Relaxed surfaces of TmNi2Si2 (I4/mmm)

Miller indices refer to the conventional cell with roughly a = 3.9 Å, c = 9.5 Å. A slab's termination, or an adsorbate's site, needn't be the most stable one. Unless it was free, the lattice is the bulk crystal's, which may come from another functional.

A (001) slab (4 Ni, 4 Si and 2 Tm atoms), relaxed in RPBE with the first 6 atoms held:
10
Lattice="3.9717 0 0 0 3.9717 0 0 0 23.6605" pbc="T T F"
Tm 0 0 6.711
Si 1.986 1.986 7.503
Ni 1.986 0 8.791
Ni 0 1.986 8.791
Si 0 0 9.979
Tm 1.986 1.986 11.182
Si 0 0 12.405
Ni 1.986 0 13.594
Ni 0 1.986 13.594
Si 1.986 1.986 14.672

A (001) slab with H added as an adsorbate (1 H, 8 Ni, 8 Si and 4 Tm atoms), relaxed in RPBE with the first 12 atoms held:
21
Lattice="3.9717 3.9717 0 -3.9717 3.9717 0 0 0 23.6605" pbc="T T F"
Tm 0 0 6.711
Tm 0 3.972 6.711
Si -1.986 1.986 7.503
Si 1.986 1.986 7.503
Ni 0 1.986 8.791
Ni -1.986 3.972 8.791
Ni 1.986 3.972 8.791
Ni 0 5.958 8.791
Si 0 0 9.979
Si 0 3.972 9.979
Tm -1.986 1.986 11.182
Tm 1.986 1.986 11.182
Si -0.001 0 12.4
Si -0.001 3.972 12.4
Ni 0.043 1.986 13.603
Ni 1.985 3.928 13.603
Ni -1.987 4.016 13.603
Ni -0.045 5.958 13.603
Si 1.985 5.958 14.607
Si 1.985 1.986 14.87
H 1.985 1.986 16.381

A (001) slab with H added as an adsorbate (1 H, 8 Ni, 8 Si and 4 Tm atoms), relaxed in RPBE with the first 12 atoms held:
21
Lattice="3.9717 3.9717 0 -3.9717 3.9717 0 0 0 23.6605" pbc="T T F"
Si -1.986 1.986 6.504
Si 1.986 1.986 6.504
Ni 0 1.986 7.582
Ni -1.986 3.972 7.582
Ni 1.986 3.972 7.582
Ni 0 5.958 7.582
Si 0 0 8.776
Si 0 3.972 8.776
Tm -1.986 1.986 9.979
Tm 1.986 1.986 9.979
Si 0 0 11.182
Si 0 3.972 11.182
Ni 0 1.986 12.33
Ni -1.986 3.972 12.381
Ni 1.986 3.972 12.381
Ni 0 5.958 12.405
Si -1.896 1.986 13.627
Si 1.896 1.986 13.627
Tm 0 4.151 14.56
Tm 0 7.764 14.56
H 0 5.958 15.828

A (001) slab with S added as an adsorbate (8 Ni, 1 S, 8 Si and 4 Tm atoms), relaxed in RPBE with the first 12 atoms held:
21
Lattice="3.9717 3.9717 0 -3.9717 3.9717 0 0 0 23.6605" pbc="T T F"
Si -1.986 1.986 6.504
Si 1.986 1.986 6.504
Ni 0 1.986 7.582
Ni -1.986 3.972 7.582
Ni 1.986 3.972 7.582
Ni 0 5.958 7.582
Si 0 0 8.776
Si 0 3.972 8.776
Tm -1.986 1.986 9.979
Tm 1.986 1.986 9.979
Si 0 0 11.182
Si 0 3.972 11.182
Ni -0.048 1.986 12.39
Ni -1.986 3.924 12.39
Ni 1.986 4.02 12.39
Ni 0.048 5.957 12.39
Si 1.986 1.986 13.418
Si -1.986 1.986 13.77
Tm 0 0 14.571
Tm 0 3.972 14.571
S 1.986 1.986 15.731
